Relaxed structures: P63/mmc Ru(10-10) on I4/mmm Ba2PbO4(001)

5 cells of Ru(10-10) on 3 of Ba2PbO4(001), with [0001] along [010]; the film is strained by +1.0% and −4.2% in the plane and +1.3% along its normal. The learned potential PET-MAD placed the film on the substrate, for up to three pairs of terminations. DFT then relaxed up to 6 Å on each side of the interface, with the rest of the substrate held and the rest of the film rigid, and the same atoms of each slab alone.

The interface (Ba18O36Pb9Ru50), relaxed in r2SCAN+rVV10:
113
Lattice="4.3103 0 0 0 12.931 0 0 0 43.2" pbc="T T F"
O 4.304 0.004 6.577
O 4.304 4.314 6.577
O 4.304 8.624 6.577
Ba 2.155 2.153 6.795
Ba 2.155 6.463 6.795
Ba 2.155 10.774 6.795
Pb 4.308 0.002 8.704
O 4.3 2.157 8.694
O 2.152 4.306 8.696
Pb 4.308 4.312 8.704
O 4.3 6.467 8.694
O 2.152 8.616 8.696
Pb 4.308 8.623 8.704
O 4.3 10.777 8.694
O 2.152 12.927 8.696
Ba 2.148 2.151 10.627
Ba 2.148 6.462 10.627
Ba 2.148 10.772 10.627
O 4.309 0.007 10.861
O 4.309 4.317 10.861
O 4.309 8.628 10.861
O 2.155 2.155 13.16
O 2.155 6.465 13.16
O 2.155 10.776 13.16
Ba 0 0 13.404
Ba 0 4.31 13.404
Ba 0 8.621 13.404
O 2.155 0 15.321
O 0 2.155 15.321
Pb 2.155 2.155 15.321
O 2.155 4.31 15.321
O 0 6.465 15.321
Pb 2.155 6.465 15.321
O 2.155 8.621 15.321
O 0 10.776 15.321
Pb 2.155 10.776 15.321
Ba 0 0 17.238
Ba 0 4.31 17.238
Ba 0 8.621 17.238
O 2.155 2.155 17.482
O 2.155 6.465 17.482
O 2.155 10.776 17.482
O 0.004 8.631 19.743
O 0.004 0.139 19.775
O 0.004 4.182 19.786
Ba 2.156 2.156 20.002
Ba 2.157 6.49 20.038
Ba 2.157 10.739 20.033
Pb 0.003 0.003 21.942
Pb 0.003 8.621 21.941
Pb 0.003 4.303 21.959
O 0.003 6.479 22.021
O 0.003 10.763 22.027
O 2.159 8.619 22.091
O 2.159 4.311 22.23
O 2.159 12.914 22.202
O 0.004 2.149 22.346
Ba 2.159 2.12 23.99
Ba 2.159 6.516 23.996
Ba 2.159 10.727 23.989
O 0.005 8.67 24.48
O 0.002 4.8 24.929
O 0.006 12.579 24.922
Ru 0.004 8.679 26.396
Ru 0.006 0.895 26.522
Ru 0.005 3.541 26.507
Ru 0.006 6.037 26.607
Ru 0.004 11.331 26.595
Ru 2.16 7.397 27.348
Ru 2.161 9.968 27.347
Ru 2.16 12.572 27.348
Ru 2.16 2.219 27.359
Ru 2.16 4.79 27.35
Ru 0.005 4.796 28.85
Ru 0.005 7.404 28.848
Ru 0.005 9.961 28.845
Ru 0.005 12.566 28.848
Ru 0.005 2.217 28.889
Ru 2.161 0.925 29.671
Ru 2.16 3.508 29.673
Ru 2.161 6.105 29.655
Ru 2.16 8.683 29.661
Ru 2.16 11.259 29.654
Ru 0.005 0.922 31.222
Ru 0.006 3.511 31.225
Ru 0.005 6.097 31.211
Ru 0.005 8.682 31.235
Ru 0.005 11.266 31.211
Ru 2.16 2.217 32.033
Ru 2.16 4.803 32.033
Ru 2.16 7.389 32.033
Ru 2.16 9.975 32.033
Ru 2.16 12.562 32.033
Ru 0.004 2.215 33.609
Ru 0.004 4.801 33.609
Ru 0.004 7.387 33.609
Ru 0.004 9.973 33.609
Ru 0.004 12.56 33.609
Ru 2.162 0.922 34.402
Ru 2.162 3.508 34.402
Ru 2.162 6.094 34.402
Ru 2.162 8.68 34.402
Ru 2.162 11.267 34.402
Ru 0.003 0.921 35.931
Ru 0.003 3.507 35.931
Ru 0.003 6.094 35.931
Ru 0.003 8.68 35.931
Ru 0.003 11.266 35.931
Ru 2.155 2.214 36.627
Ru 2.155 4.801 36.627
Ru 2.155 7.387 36.627
Ru 2.155 9.973 36.627
Ru 2.155 12.559 36.627

The strained slab of P63/mmc Ru(10-10) alone (Ru50), relaxed in r2SCAN+rVV10:
50
Lattice="4.3103 0 0 0 12.931 0 0 0 23.04" pbc="T T F"
Ru 0.007 0.923 6.475
Ru 0.006 3.509 6.475
Ru 0.006 6.095 6.475
Ru 0.006 8.681 6.475
Ru 0.006 11.268 6.475
Ru 2.162 2.216 7.205
Ru 2.162 4.802 7.205
Ru 2.162 7.388 7.205
Ru 2.162 9.975 7.205
Ru 2.162 12.561 7.205
Ru 0.007 2.216 8.738
Ru 0.007 4.802 8.738
Ru 0.007 7.388 8.738
Ru 0.007 9.974 8.738
Ru 0.007 12.561 8.738
Ru 2.162 0.923 9.549
Ru 2.162 3.509 9.549
Ru 2.162 6.095 9.549
Ru 2.162 8.681 9.549
Ru 2.162 11.268 9.549
Ru 0.007 0.923 11.101
Ru 0.007 3.509 11.101
Ru 0.007 6.095 11.101
Ru 0.007 8.681 11.101
Ru 0.007 11.268 11.101
Ru 2.162 2.216 11.915
Ru 2.162 4.803 11.915
Ru 2.162 7.389 11.915
Ru 2.162 9.975 11.915
Ru 2.162 12.561 11.915
Ru 0.006 2.214 13.491
Ru 0.006 4.801 13.491
Ru 0.006 7.387 13.491
Ru 0.006 9.973 13.491
Ru 0.006 12.559 13.491
Ru 2.164 0.921 14.284
Ru 2.164 3.508 14.284
Ru 2.164 6.094 14.284
Ru 2.164 8.68 14.284
Ru 2.164 11.266 14.284
Ru 0.005 0.921 15.813
Ru 0.005 3.507 15.813
Ru 0.005 6.093 15.813
Ru 0.005 8.679 15.813
Ru 0.005 11.266 15.813
Ru 2.157 2.214 16.508
Ru 2.157 4.8 16.508
Ru 2.157 7.386 16.508
Ru 2.157 9.973 16.508
Ru 2.157 12.559 16.508
